Relaxed structures: amorphous SiO2/HfO2 with an oxide layer of 50% Cs and 50% V

Each slab has the added oxide between SiO2 below and HfO2 above. Learned potentials melted, quenched and relaxed it. DFT then relaxed only its middle, for up to 12 steps.

A slab (Cs4Hf24O108Si24V4), relaxed in r2SCAN:
164
Lattice="10.5 0 0 0 10.5 0 0 0 30" pbc="T T F"
O 0.461 9.756 5.084
O 0.655 1.933 5.189
O 9.621 7.134 5.279
O 3.019 0.403 5.517
O 9.746 4.379 5.583
Si 1.363 0.512 5.693
Si 9.87 8.713 5.777
O 8.379 9.39 5.767
Si 10.28 2.947 6.174
Si 9.252 5.818 6.227
O 5.738 10.232 6.197
O 7.651 5.815 6.632
O 3.642 8.702 6.635
Si 4.124 10.233 6.574
O 8.962 2.128 6.712
O 4.944 6.432 6.71
Si 7.14 9.61 6.824
O 2.16 6.698 7.173
O 0.056 8.493 7.23
O 1.25 0.537 7.31
Si 3.674 7.267 7.346
Si 6.43 6.566 7.425
O 0.745 3.134 7.49
O 6.796 8.162 7.488
O 10.139 5.967 7.583
Si 0.728 7.141 7.826
O 7.773 0.113 7.938
O 4.055 0.388 8.068
Si 8.644 1.46 8.164
Cs 4.149 3.631 8.235
Si 0.999 1.764 8.346
O 7.673 2.522 8.891
O 6.143 5.999 8.947
O 3.961 7.389 8.941
O 10.036 1.336 8.968
O 0.941 7.5 9.368
Si 4.852 0.348 9.522
O 5.91 9.662 9.528
O 2.001 1.647 9.593
O 5.566 1.72 9.974
Si 4.963 6.587 9.959
Si 7.001 2.458 10.376
O 7.994 8.53 10.549
O 3.749 10.474 10.604
O 4.041 5.449 10.661
Si 2.285 0.559 10.856
Si 1.087 8.049 10.884
Si 6.465 8.932 10.863
O 1.41 9.676 10.91
O 6.548 3.867 11.015
O 9.016 3.945 11.026
O 5.582 7.569 11.038
O 8.034 1.641 11.372
O 8.285 6.146 11.503
O 2.148 7.022 11.557
O 2.001 4.232 11.824
Si 8.653 7.651 11.769
O 10.257 7.904 11.753
Si 2.902 5.605 11.864
Si 7.669 4.634 12.045
O 2.368 1.518 12.141
Si 9.094 2.751 12.069
O 6.287 9.812 12.192
O 0.091 2.353 12.515
Si 1.629 2.877 12.717
O 6.288 5.214 13.144
O 7.987 8.133 13.118
O 8.261 3.556 13.235
O 3.57 5.799 13.31
Si 6.739 9.085 13.627
O 2.021 3.176 14.22
V 4.995 5.205 14.204
O 5.52 8.297 14.238
O 4.576 3.543 14.627
Cs 0.848 9.368 14.631
O 7.468 10.053 14.7
Si 3.116 3.37 15.468
O 5.261 6.076 15.558
O 3.946 9.986 15.554
O 8.846 7.834 15.744
O 0.158 1.542 15.899
Cs 7.731 2.362 16.068
Hf 4.64 8.136 16.112
V 7.967 9.107 16.196
O 3.059 1.972 16.311
O 2.936 4.666 16.363
O 2.722 7.698 16.388
V 4.035 0.467 16.985
O 5.633 0.778 16.977
O 6.517 8.625 16.987
O 8.99 10.12 17.064
V 1.108 1.67 17.195
Cs 9.309 5.389 17.414
O 1.922 10.472 17.352
O 1.195 3.342 17.555
O 4.219 9.172 17.899
Hf 2.112 8.593 18.091
Hf 2.57 4.752 18.426
O 1.311 6.44 18.6
O 0.15 1.331 18.694
O 4.218 3.562 18.699
O 7.277 3.59 18.744
O 4.103 6.147 18.831
O 7.054 6.295 18.8
O 4.115 0.865 18.909
O 7.544 0.952 18.972
O 0.198 8.785 19.092
Hf 9.295 10.282 19.147
Hf 5.89 10.2 19.239
Hf 5.789 4.747 19.286
O 7.828 9.019 19.536
O 2.107 3.49 20.047
O 2.536 8.482 20.02
O 5.546 8.558 20.344
Hf 3.924 2.218 20.391
Hf 7.569 2.434 20.382
Hf 0.702 7.226 20.41
Hf 7.403 7.302 20.396
Hf 0.54 2.282 20.547
O 9.367 3.329 20.546
Hf 4.028 7.258 20.528
O 5.735 3.382 20.795
O 9.328 6.565 20.772
O 9.434 0.716 20.934
O 5.753 0.823 20.895
O 2.275 1.094 21.002
O 5.765 6.041 20.99
O 2.305 6.105 21.017
O 0.55 2.063 22.604
O 4.047 2.065 22.601
O 7.548 2.066 22.601
O 0.552 7.316 22.597
O 4.05 7.315 22.599
O 7.552 7.316 22.598
O 0.546 4.788 22.798
O 4.05 4.788 22.797
O 7.547 4.788 22.796
O 0.549 10.037 22.797
O 4.049 10.038 22.794
O 7.551 10.04 22.795
Hf 2.299 0.652 23.085
Hf 5.8 0.653 23.083
Hf 9.301 0.653 23.087
Hf 2.298 5.902 23.081
Hf 5.799 5.903 23.082
Hf 9.297 5.902 23.084
Hf 0.548 3.316 24.187
Hf 4.048 3.315 24.186
Hf 7.546 3.316 24.186
Hf 0.549 8.563 24.185
Hf 4.049 8.566 24.183
Hf 7.55 8.567 24.183
O 2.299 2.02 24.558
O 5.798 2.019 24.556
O 9.3 2.021 24.558
O 2.298 4.462 24.609
O 5.798 4.462 24.61
O 9.295 4.462 24.612
O 2.298 7.27 24.552
O 5.801 7.272 24.553
O 9.299 7.271 24.555
O 2.3 9.711 24.611
O 5.798 9.712 24.608
O 9.298 9.713 24.613

A slab (Cs4Hf24O108Si24V4), relaxed in r2SCAN:
164
Lattice="10.5 0 0 0 10.5 0 0 0 30" pbc="T T F"
O 3.448 8.718 5.023
O 0.634 7.739 5.178
O 6.03 9.548 5.152
O 8.596 8.468 5.511
O 4.009 0.845 5.619
Si 2.166 7.961 5.749
Si 4.506 9.771 5.734
O 7.993 0.663 5.784
O 9.42 3.087 5.903
Si 7.485 9.611 5.925
O 9.349 5.873 5.994
O 2.666 6.396 5.975
O 3.148 3.468 6.086
Si 9.773 7.464 6.067
O 10.472 0.589 6.169
Si 9.185 1.55 6.462
Si 3.411 1.947 6.682
Si 9.834 4.478 6.708
Si 2.521 4.906 6.683
O 0.948 4.583 6.857
O 1.863 9.152 6.863
Si 1.078 0.036 7.224
O 2.069 1.305 7.34
O 4.611 9.432 7.332
O 7.209 9.273 7.488
O 10.144 7.732 7.644
O 4.399 2.02 7.979
O 3.348 5.159 8.04
O 8.902 1.745 8.062
O 9.188 4.302 8.196
Si 5.838 8.989 8.286
O 0.243 10.16 8.564
O 5.655 7.423 8.675
Si 10.35 8.63 8.966
Si 9.123 2.959 9.105
Si 3.984 2 9.573
Si 3.219 4.923 9.608
O 5.901 9.855 9.658
O 0.023 2.771 9.915
O 3.128 3.349 9.896
O 1.063 8.148 9.941
O 9.018 8.454 9.88
O 3.034 0.72 9.995
O 1.779 5.516 10.006
Si 5.688 6.723 10.143
O 7.955 3.007 10.208
O 4.444 5.702 10.332
O 7.102 5.94 10.262
O 5.189 2.063 10.626
O 9.747 5.546 10.811
Si 6.105 9.471 11.232
Si 0.805 5.479 11.265
O 5.627 7.891 11.295
Si 8.232 5.745 11.4
Si 2.533 0.532 11.539
Si 0.306 2.626 11.507
Si 8.826 8.544 11.499
Si 1.155 8.338 11.552
O 7.655 9.59 11.73
O 1.104 1.269 11.789
Si 7.933 2.919 11.85
O 2.305 9.425 11.909
O 1.003 4.041 12.032
O 10.259 8.965 12.126
Si 5.198 1.636 12.242
O 1.252 6.802 12.164
O 8.349 7.15 12.214
O 5.353 10.432 12.238
O 9.427 2.469 12.33
O 7.809 4.495 12.329
O 6.898 1.88 12.424
O 3.502 1.3 12.542
O 4.968 2.943 13.319
V 5.313 3.283 14.994
Cs 1.423 4.864 15.003
Cs 6.726 7.576 15.147
O 6.462 4.452 15.162
Cs 1.983 10.412 15.291
O 9.831 6.817 15.429
O 3.882 3.776 15.802
O 5.893 1.827 15.868
O 4.612 9.864 16.306
V 10.158 7.517 16.877
V 5.021 0.749 17.068
O 1.289 8.072 17.088
Cs 8.23 3.222 17.301
O 8.825 8.47 17.396
O 3.584 1.625 17.452
O 2.793 5.529 17.748
Hf 3.672 3.723 17.949
O 10.154 6.449 18.268
O 6.01 0.421 18.422
O 0.447 3.58 18.389
O 5.531 3.707 18.482
Hf 1.86 6.908 18.836
Hf 8.522 7.548 19.29
O 6.639 8.198 19.314
O 2.874 3.362 19.722
O 7.553 5.743 19.858
O 3.529 7.211 19.909
O 7.564 1.884 20.011
V 0.861 3.622 19.956
O 1.355 8.756 20.124
O 1.455 5.442 20.188
O 8.755 9.337 20.199
Hf 6.731 10.203 20.224
O 1.047 1.974 20.417
Hf 6.01 3.282 20.401
Hf 5.684 6.977 20.71
O 4.924 5.015 20.885
O 5.06 9.334 20.907
O 4.78 1.913 20.964
O 9.774 3.804 21.037
O 9.633 7.071 21.02
Hf 2.857 1.988 21.471
Hf 3.212 8.773 21.508
Hf 10.411 8.991 21.475
Hf 8.576 5.437 21.599
Hf 3.049 5.621 21.587
Hf 8.775 1.838 21.657
O 10.04 0.371 21.883
O 2.329 0.098 22.002
O 7.276 0.413 22.037
O 7.304 3.719 21.997
O 2.159 3.783 22.118
O 7.129 6.974 22.063
O 1.815 7.29 22.136
O 4.366 7.179 22.202
O 3.215 1.978 23.703
O 8.464 1.968 23.704
O 3.217 5.466 23.698
O 8.466 5.47 23.701
O 3.217 8.969 23.702
O 8.467 8.964 23.703
O 0.687 1.972 23.894
O 5.939 1.967 23.897
O 0.69 5.47 23.891
O 5.941 5.467 23.894
O 0.693 8.973 23.897
O 5.941 8.966 23.894
Hf 1.805 0.223 24.187
Hf 7.056 0.217 24.188
Hf 1.808 3.721 24.184
Hf 7.056 3.719 24.187
Hf 1.808 7.218 24.182
Hf 7.059 7.217 24.187
Hf 4.471 1.969 25.285
Hf 9.721 1.969 25.287
Hf 4.472 5.466 25.283
Hf 9.724 5.468 25.284
Hf 4.472 8.966 25.285
Hf 9.722 8.967 25.286
O 0.369 0.22 25.712
O 3.179 0.224 25.656
O 5.619 0.215 25.71
O 8.428 0.218 25.657
O 0.372 3.719 25.71
O 3.18 3.724 25.66
O 5.621 3.717 25.711
O 8.431 3.721 25.657
O 0.372 7.217 25.707
O 3.18 7.218 25.654
O 5.621 7.216 25.711
O 8.431 7.219 25.661

A slab (Cs4Hf24O108Si24V4), relaxed in r2SCAN:
164
Lattice="10.5 0 0 0 10.5 0 0 0 30" pbc="T T F"
O 0.962 0.732 5.138
O 6.463 9.793 5.085
O 8.982 10.395 5.145
O 8.366 7.775 5.322
O 3.79 0.089 5.366
O 9.45 2.54 5.386
O 7.145 3.904 5.465
Si 9.97 1.032 5.746
O 9.337 5.275 5.695
Si 7.912 9.303 5.663
O 4.889 5.607 5.769
O 4.597 8.189 5.813
Si 5.062 9.721 5.923
Si 2.286 0.317 6.002
O 4.737 3.018 6.008
Si 8.681 3.822 6.033
Si 5.747 4.28 6.2
Si 9.066 6.73 6.377
Si 4.341 6.861 6.674
O 0.046 7.358 6.707
O 1.889 9.407 6.714
O 2.49 1.681 6.876
O 2.732 6.909 7.019
Si 3.699 2.698 7.198
Si 1.471 7.931 7.271
O 7.829 9.237 7.297
O 9.979 0.842 7.362
O 5.452 10.163 7.462
O 8.011 6.479 7.637
O 8.748 3.639 7.653
O 3.157 4.156 7.739
O 6.177 4.528 7.751
O 5.326 6.929 7.983
O 4.516 2.015 8.417
O 0.675 4.201 8.377
Si 6.609 5.971 8.358
Si 6.807 9.943 8.352
O 7.753 0.683 8.847
Si 9.384 0.76 8.87
Si 9.742 3.671 8.911
O 1.284 8.168 8.867
Si 2.158 4.169 9.011
O 9.783 2.18 9.574
O 6.118 9.399 9.723
O 9.976 9.961 9.664
Si 4.028 2.167 9.944
O 2.505 2.798 9.865
O 6.769 5.896 9.94
O 9.305 4.799 9.958
O 2.374 5.458 9.963
Si 0.393 8.678 10.115
O 4.165 0.7 10.566
O 10.002 7.38 10.59
O 4.92 3.194 10.815
Si 5.087 9.908 10.892
Si 9.737 5.85 11.112
O 3.99 8.789 11.27
O 1.337 9.177 11.348
Si 6.897 6.05 11.537
Si 2.14 5.569 11.58
O 0.561 5.259 11.845
O 6.551 7.57 11.9
O 8.422 5.821 12.058
Si 4.69 3.979 12.214
O 2.431 6.999 12.196
Si 2.651 8.595 12.179
O 6.017 10.252 12.196
O 3.187 4.569 12.264
O 5.873 5.074 12.304
V 6.575 8.822 13.118
O 4.77 3.007 13.486
O 2.75 9.149 13.676
O 8.041 8.975 13.762
Cs 0.092 0.242 14.104
O 5.429 8.348 14.269
O 2.27 3.119 14.62
Si 3.815 2.621 14.746
O 3.859 1.036 14.874
O 0.059 4.79 15.22
Hf 4.125 9.665 15.285
V 1.002 3.612 15.831
O 4.493 3.341 16.059
O 0.055 2.349 16.2
O 5.777 9.967 16.337
O 4.039 6.067 16.428
Cs 7.409 7.092 16.361
Cs 1.256 7.16 16.405
O 8.784 9.908 16.486
Cs 7.54 2.298 16.756
O 3.31 9.437 17.047
V 3.774 4.612 17.094
O 2.022 4.323 17.218
O 0.789 9.922 17.498
V 9.619 9.867 17.883
Hf 5.295 9.779 18.232
O 4.518 4.543 18.603
O 9.448 8.344 18.726
O 6.543 8.321 18.813
O 6.501 0.737 18.905
O 9.343 0.769 18.877
Hf 2.267 9.792 18.93
O 3.913 0.617 19.109
O 3.986 8.436 19.273
O 10.062 4.553 19.547
O 1.478 1.019 19.844
O 1.441 8.085 19.796
O 6.724 4.525 20.13
O 2.948 3.264 20.626
Hf 1.3 4.547 20.603
Hf 4.739 4.528 20.612
O 2.94 5.797 20.568
Hf 10.129 1.121 20.69
Hf 10.026 8.001 20.654
Hf 6.813 8.087 20.698
Hf 6.918 0.913 20.752
Hf 8.527 4.527 20.804
O 8.314 6.715 20.806
Hf 3.379 1.258 20.898
O 8.34 2.377 20.853
Hf 3.285 7.813 20.948
O 8.114 9.684 20.871
O 2.838 9.806 21.156
O 5.355 2.453 21.252
O 5.334 6.564 21.278
O 5.617 9.802 21.34
O 0.391 2.886 21.407
O 0.386 6.241 21.391
O 0.135 9.791 21.375
O 9.417 1.044 22.939
O 9.417 4.54 22.939
O 9.419 8.038 22.937
O 4.164 1.038 22.953
O 4.165 4.527 22.96
O 4.167 8.026 22.953
O 1.442 1.04 23.149
O 6.688 1.04 23.137
O 6.689 4.538 23.143
O 1.445 8.04 23.144
O 6.691 8.036 23.133
O 1.442 4.538 23.152
Hf 0.326 2.79 23.431
Hf 5.57 2.788 23.439
Hf 0.328 6.29 23.427
Hf 5.572 6.286 23.438
Hf 0.329 9.79 23.428
Hf 5.574 9.786 23.43
Hf 2.91 1.036 24.54
Hf 8.158 1.04 24.522
Hf 2.908 4.535 24.544
Hf 8.161 4.54 24.524
Hf 2.909 8.035 24.538
Hf 8.161 8.039 24.519
O 4.201 2.78 24.917
O 9.448 2.793 24.896
O 4.2 6.284 24.912
O 9.449 6.294 24.891
O 4.201 9.781 24.901
O 9.448 9.79 24.889
O 1.757 2.787 24.968
O 7.009 2.79 24.959
O 1.757 6.29 24.964
O 7.01 6.293 24.959
O 1.758 9.787 24.966
O 7.01 9.79 24.952

A slab (Cs4Hf24O108Si24V4), relaxed in r2SCAN:
164
Lattice="10.5 0 0 0 10.5 0 0 0 30" pbc="T T F"
O 3.967 4.629 5.028
O 3.258 1.998 5.263
O 1.226 3.705 5.319
O 4.621 7.228 5.36
Si 2.859 3.557 5.622
O 6.643 5.344 5.69
Si 5.016 5.669 5.774
O 6.356 9.007 6.025
O 9.648 1.973 6.091
O 9.304 4.615 6.071
O 8.404 7.239 6.128
O 3.869 9.921 6.079
Si 10.417 3.417 6.301
Si 4.815 8.59 6.295
O 8.76 9.915 6.252
Si 3.644 0.997 6.51
Si 8.084 5.656 6.455
Si 7.81 8.662 6.657
Si 8.967 0.831 7.04
O 5.014 1.647 7.098
O 2.965 3.715 7.234
O 4.716 5.544 7.352
O 7.546 1.38 7.598
O 2.458 1.23 7.652
O 0.539 3.223 7.82
O 4.599 8.04 7.824
O 2.336 6.853 8.008
O 8.011 5.58 8.084
Si 6.07 1.26 8.245
Si 2.073 2.758 8.186
O 9.85 0.458 8.334
Si 3.93 6.607 8.25
O 7.625 8.585 8.29
O 5.637 10.237 8.614
O 10.43 6.488 8.808
O 0.984 8.976 8.899
Si 1.248 7.398 9.091
Si 9.034 5.838 9.326
O 5.806 2.369 9.425
Si 10.422 10.009 9.492
O 2.229 2.797 9.751
O 4.197 6.521 9.89
Si 7.869 8.458 9.877
O 9.359 4.535 10.236
O 8.231 6.916 10.231
O 9.127 9.387 10.239
Si 5.274 9.851 10.18
O 3.859 9.101 10.262
O 0.888 0.041 10.648
O 1.886 7.298 10.606
O 6.508 8.889 10.652
Si 3.459 7.658 10.886
Si 5.307 2.285 10.984
O 5.146 0.673 11.133
O 10.023 2.027 11.12
Si 2.317 2.941 11.358
Si 9.996 3.616 11.414
O 3.949 3.094 11.49
O 1.09 4.04 11.69
O 6.473 3.005 11.843
Si 0.466 0.921 11.907
O 1.86 1.692 12.286
Cs 6.505 5.926 12.35
O 3.901 7.748 12.437
O 8.922 3.6 12.649
O 8.662 8.12 12.706
Si 7.566 2.719 13.031
O 10.283 0.123 13.106
O 7.489 1.1 13.148
O 5.474 9.739 13.627
V 9.274 9.171 13.77
Si 4.58 8.374 13.881
Si 6.655 0.184 14.276
O 7.216 3.411 14.427
O 5.348 7.188 14.542
O 10.189 8.344 14.813
O 3.273 8.819 14.832
O 7.87 9.736 14.826
O 3.28 2.705 15.11
O 6.09 1.214 15.375
Cs 2.934 5.705 15.613
V 6.499 2.962 16.062
Cs 7.674 6.652 16.103
O 5.785 4.411 16.225
Cs 10.123 0.755 16.274
O 2.794 0.442 16.56
V 3.19 2.176 16.612
V 3.102 9.196 16.553
O 7.827 2.873 17.115
O 1.735 8.404 17.136
O 4.537 8.584 17.197
O 4.792 2.475 17.297
O 1.855 3.099 17.306
O 10.062 1.663 19.026
O 10.014 4.172 18.981
O 10.025 9.452 19.018
O 6.596 4.151 19.103
O 6.638 6.948 19.074
O 3.098 6.989 19.072
O 10.041 6.97 19.073
O 6.676 9.406 19.087
O 3.061 9.557 19.058
O 6.649 1.621 19.167
O 3.092 1.952 19.248
Hf 1.164 2.912 19.246
Hf 5.029 2.82 19.343
Hf 8.31 3.024 19.32
Hf 1.318 8.321 19.304
Hf 4.863 8.334 19.304
Hf 8.355 8.273 19.535
O 1.532 4.536 20.398
O 4.576 4.509 20.42
Hf 6.553 5.599 20.538
Hf 10.096 5.589 20.509
Hf 6.621 0.292 20.644
Hf 3.069 0.406 20.6
Hf 10.077 0.355 20.604
Hf 3.085 5.819 20.66
O 8.341 4.506 20.795
O 1.321 9.74 20.803
O 4.826 9.741 20.791
O 1.259 1.77 21.031
O 8.38 1.762 21.036
O 1.307 7.041 21.03
O 4.867 7.03 21.039
O 8.374 9.688 20.968
O 4.898 1.738 21.081
O 8.337 6.983 21.076
O 3.092 0.609 22.73
O 6.589 0.611 22.728
O 10.087 0.609 22.725
O 3.092 5.859 22.728
O 6.585 5.86 22.73
O 10.09 5.858 22.725
O 3.093 3.136 22.921
O 6.586 3.137 22.922
O 10.091 3.134 22.92
O 3.092 8.386 22.921
O 6.588 8.387 22.92
O 10.09 8.386 22.92
Hf 1.342 2.02 23.208
Hf 4.839 2.019 23.212
Hf 8.339 2.02 23.21
Hf 1.34 7.271 23.207
Hf 4.84 7.269 23.211
Hf 8.339 7.271 23.209
Hf 3.092 4.606 24.312
Hf 6.589 4.605 24.314
Hf 10.091 4.606 24.309
Hf 3.092 9.855 24.312
Hf 6.591 9.856 24.312
Hf 10.091 9.858 24.31
O 4.844 0.65 24.688
O 1.336 0.651 24.682
O 8.342 0.65 24.685
O 1.343 3.458 24.735
O 4.838 3.455 24.743
O 8.339 3.456 24.736
O 1.337 5.9 24.678
O 4.84 5.899 24.686
O 8.342 5.897 24.68
O 1.343 8.71 24.733
O 4.841 8.707 24.739
O 8.339 8.708 24.735

A slab (Cs4Hf24O108Si24V4), relaxed in r2SCAN:
164
Lattice="10.5 0 0 0 10.5 0 0 0 31" pbc="T T F"
O 2.502 4.258 5.475
O 5.231 5.897 5.697
O 10.445 3.09 5.894
Si 3.899 4.96 6.125
O 7.493 2.953 6.319
O 7.966 6.501 6.354
Si 1.437 3.488 6.488
O 4.702 3.563 6.452
Si 9.06 3.06 6.834
Si 6.396 6.218 6.841
O 0.376 6.528 6.867
O 3.147 6.063 7.098
O 2.119 2.193 7.152
Si 6.14 3.351 7.202
Si 9.309 6.097 7.237
O 9.16 4.525 7.478
O 5.918 7.503 7.697
O 1.319 4.409 7.848
O 6.425 4.864 7.779
Si 1.668 5.991 7.788
O 9.197 1.808 7.867
O 5.834 2.175 8.271
O 5.696 10.062 8.436
O 3.481 0.656 8.517
Si 2.323 1.757 8.705
O 9.209 6.753 8.685
Si 5.029 0.92 8.936
Si 6.169 8.598 8.857
O 7.749 8.847 9.048
O 0.892 1.212 9.226
Si 9.854 1.72 9.35
O 1.892 6.64 9.267
O 2.99 2.923 9.631
O 9.927 3.227 9.926
Si 8.8 7.741 9.853
O 5.26 8.363 10.192
O 8.796 0.893 10.322
O 4.946 1.378 10.504
O 10.338 8.006 10.497
Si 1.05 6.872 10.646
Si 4.068 2.739 10.837
O 5.167 3.91 11.033
O 7.986 6.978 11.001
O 0.516 5.408 11.067
Si 10.195 4.029 11.3
Si 5.219 8.983 11.694
V 7.905 0.489 11.839
O 2.15 7.314 11.784
O 8.755 4.472 11.871
O 6.7 9.672 11.87
O 3.212 2.736 12.187
O 0.545 2.987 12.224
O 4.058 10.029 12.213
Si 8.124 5.946 12.312
Si 5.29 4.656 12.478
O 6.542 5.62 12.565
O 4.771 7.712 12.564
O 7.019 1.742 12.707
O 3.843 5.373 12.682
O 9.066 0.068 12.813
Si 3.387 6.904 12.764
Si 1.858 2.56 13.111
O 2.065 0.915 13.325
O 8.948 6.547 13.491
Si 3.515 0.221 13.581
O 5.441 3.587 13.701
Si 6.061 2.126 13.97
O 4.787 1.113 14.15
O 2.912 7.204 14.298
O 1.8 3.225 14.529
Cs 10.225 8.655 14.466
O 3.094 9.736 14.831
Si 3.595 8.269 15.332
O 5.199 8.338 15.284
O 7.516 10.008 15.286
O 6.915 2.261 15.365
Cs 0.232 5.279 15.601
O 7.727 4.957 16.04
V 6.639 8.976 16.157
Cs 3.761 2.942 16.445
O 7.63 7.596 16.528
Cs 0.289 1.076 16.627
V 7.489 3.407 16.627
O 2.947 7.868 16.775
O 4.942 6.261 17.239
O 8.903 3.121 17.501
Hf 6.836 6.122 17.607
O 6.069 9.668 17.62
O 6.212 3.793 17.706
Si 3.476 6.662 17.811
O 2.482 5.402 17.885
O 9.383 9.24 18.176
O 6.82 7.421 19.178
O 3.657 7.541 19.229
O 7.675 5.119 19.27
O 4.116 2.584 19.437
O 0.671 2.686 19.361
O 0.758 10.43 19.402
O 0.41 5.143 19.467
O 4.037 10.194 19.5
Hf 5.907 9.249 19.641
O 7.587 2.512 19.717
Hf 2.295 4.155 19.682
O 4.221 5.031 19.668
O 0.616 7.989 19.653
V 9.704 9.316 19.741
Hf 9.336 3.828 19.752
Hf 5.838 3.783 19.892
O 7.794 9.883 19.907
Hf 2.338 9.209 19.96
Hf 7.536 6.553 20.947
Hf 4.099 1.289 20.978
Hf 0.72 1.414 20.967
Hf 0.415 6.495 20.997
O 5.858 0.221 21.121
Hf 7.72 1.087 21.082
Hf 4.131 6.495 21.064
O 9.591 0.17 21.155
O 9.2 5.353 21.246
O 2.261 5.506 21.164
O 9.214 7.944 21.232
O 2.357 0.199 21.345
O 5.965 5.358 21.305
O 9.473 2.691 21.44
O 2.355 2.787 21.408
O 5.723 7.964 21.378
O 5.728 2.676 21.527
O 2.495 7.987 21.515
O 0.591 1.572 23.117
O 4.088 1.572 23.117
O 7.59 1.574 23.116
O 0.592 6.822 23.119
O 4.089 6.822 23.12
O 7.593 6.823 23.119
O 0.596 4.099 23.314
O 4.095 4.098 23.313
O 7.596 4.101 23.311
O 0.595 9.348 23.313
O 4.094 9.348 23.313
O 7.595 9.349 23.311
Hf 2.345 2.984 23.603
Hf 5.845 2.985 23.601
Hf 9.345 2.986 23.601
Hf 2.344 8.234 23.605
Hf 5.844 8.236 23.602
Hf 9.344 8.235 23.603
Hf 0.595 0.321 24.701
Hf 4.095 0.321 24.702
Hf 7.595 0.322 24.7
Hf 0.597 5.57 24.704
Hf 4.097 5.569 24.704
Hf 7.596 5.57 24.703
O 2.341 1.614 25.076
O 5.842 1.615 25.072
O 9.342 1.615 25.073
O 2.347 4.422 25.128
O 5.847 4.423 25.127
O 9.346 4.424 25.127
O 2.342 6.864 25.079
O 5.842 6.865 25.075
O 9.345 6.865 25.077
O 2.345 9.673 25.127
O 5.846 9.674 25.126
O 9.345 9.673 25.127

A slab (Cs4Hf24O108Si24V4), relaxed in r2SCAN:
164
Lattice="10.5 0 0 0 10.5 0 0 0 30" pbc="T T F"
O 4.016 4.548 5.244
O 9.2 5.596 5.316
O 5.059 8.904 5.324
O 6.581 5.103 5.45
O 1.372 5.433 5.363
O 3.246 7.139 5.423
O 7.426 7.683 5.489
O 5.934 2.507 5.607
O 7.062 10.428 5.562
O 8.515 2.015 5.711
O 2.529 9.743 5.702
Si 2.9 5.617 5.831
O 0.161 3.307 5.883
Si 5.436 4.038 5.915
Si 7.759 6.128 5.898
O 0.315 0.647 6.013
Si 0.003 4.905 6.037
Si 3.629 8.592 5.995
Si 6.535 8.962 5.991
Si 7.073 1.446 6.141
Si 9.963 1.967 6.413
Si 1.467 10.311 6.787
O 5.168 4.098 7.53
O 2.956 5.472 7.456
O 7.894 6.068 7.509
O 0.84 8.974 7.505
O 10.377 5.223 7.636
O 3.792 8.636 7.631
O 6.391 8.9 7.63
O 7.075 1.338 7.76
O 2.117 0.875 7.86
O 9.82 1.981 8.033
O 5.305 6.587 7.99
O 4.625 1.343 8.339
Si 4.356 5.309 8.255
Si 5.158 8.145 8.372
Si 9.157 5.873 8.489
Si 6.1 1.577 9.02
O 9.807 7.285 9.047
Si 0.333 8.571 8.983
Si 3.196 1.146 9.057
Si 9.925 1.06 9.409
O 9.995 9.923 9.358
O 8.59 4.884 9.646
O 6.489 3.031 9.667
O 4.046 5.272 9.834
O 1.682 8.2 9.831
O 4.599 8.271 9.879
O 3.112 10.388 10.038
O 3.168 2.442 10.058
O 6.111 0.446 10.182
O 8.618 1.372 10.291
O 0.672 1.507 10.348
Si 3.11 8.824 10.397
Si 7.389 4.13 10.489
Cs 1.091 4.85 10.752
O 6.348 5.224 11.035
Si 4.752 5.318 11.339
Si 3.503 2.5 11.675
Si 5.839 0.404 11.795
O 8.092 3.408 11.755
Si 8.46 1.838 11.854
Si 0.847 1.181 11.976
O 4.073 3.984 12.014
O 3.16 8.575 11.965
O 4.625 1.432 12.12
O 4.51 6.608 12.227
O 5.53 9.416 12.27
O 1.116 10.143 12.273
O 2.082 2.171 12.407
O 7.234 0.97 12.468
O 9.884 1.626 12.6
O 9.843 6.056 12.562
Cs 8.584 8.655 12.823
Si 4.613 8.156 12.975
O 1.524 5.055 13.672
V 1.939 9.138 13.7
V 0.247 6.04 13.94
O 5.888 7.681 13.974
O 0.908 7.784 13.989
O 3.619 8.674 14.211
O 1.651 10.207 14.826
O 9.754 5.446 15.262
O 6.429 5.654 15.544
O 9.281 9.203 15.549
V 6.101 7.349 15.705
Cs 3.52 4.583 15.951
O 6.466 9.319 16.049
Hf 8.219 5.149 16.499
O 4.669 7.486 16.569
O 7.832 3.305 16.736
Cs 0.692 1.695 16.819
O 7.643 7.33 16.78
V 8.247 9.37 16.764
O 3.781 0.933 17.036
O 8.326 0.518 17.168
Hf 4.758 9.766 17.238
O 8.958 5.601 18.324
O 3.198 8.921 18.3
O 5.894 0.592 18.389
Hf 7.626 2.07 18.426
O 8.981 8.749 18.381
O 2.717 3.204 18.457
O 5.845 3.194 18.566
O 2.566 6 18.639
O 5.939 5.999 18.584
O 5.911 8.578 18.709
Hf 4.231 1.979 18.795
O 9.401 2.804 18.805
Hf 4.175 7.088 19.005
Hf 7.609 7.143 19.012
O 0.763 0.271 19.566
O 7.898 0.478 19.97
Hf 9.28 4.332 20.023
Hf 2.568 4.494 19.983
O 4.037 0.433 20.116
Hf 5.94 4.573 20.145
Hf 2.386 9.641 20.081
Hf 9.63 9.773 20.08
Hf 6.124 9.964 20.168
O 7.577 3.184 20.511
O 0.693 3.942 20.495
O 4.263 5.7 20.484
O 7.675 5.746 20.46
O 4.212 3.179 20.578
O 4.069 8.355 20.624
O 0.68 8.457 20.603
O 7.663 8.483 20.602
O 2.426 4.392 22.223
O 5.928 4.393 22.222
O 9.426 4.392 22.221
O 2.425 9.644 22.234
O 5.928 9.643 22.232
O 9.424 9.643 22.237
O 2.426 1.863 22.421
O 5.923 1.864 22.422
O 9.424 1.865 22.423
O 2.426 7.118 22.427
O 5.925 7.117 22.426
O 9.426 7.117 22.427
Hf 0.676 2.978 22.704
Hf 4.175 2.977 22.706
Hf 7.674 2.979 22.704
Hf 0.676 8.231 22.719
Hf 4.176 8.23 22.716
Hf 7.675 8.231 22.718
Hf 2.425 0.394 23.816
Hf 5.925 0.392 23.816
Hf 9.424 0.396 23.818
Hf 2.425 5.639 23.809
Hf 5.925 5.64 23.809
Hf 9.425 5.638 23.809
O 0.675 1.54 24.233
O 4.173 1.538 24.237
O 7.673 1.54 24.234
O 0.675 4.343 24.179
O 4.176 4.343 24.179
O 7.678 4.344 24.179
O 0.675 6.784 24.238
O 4.174 6.784 24.238
O 7.673 6.784 24.237
O 0.676 9.598 24.194
O 4.179 9.596 24.191
O 7.673 9.597 24.193
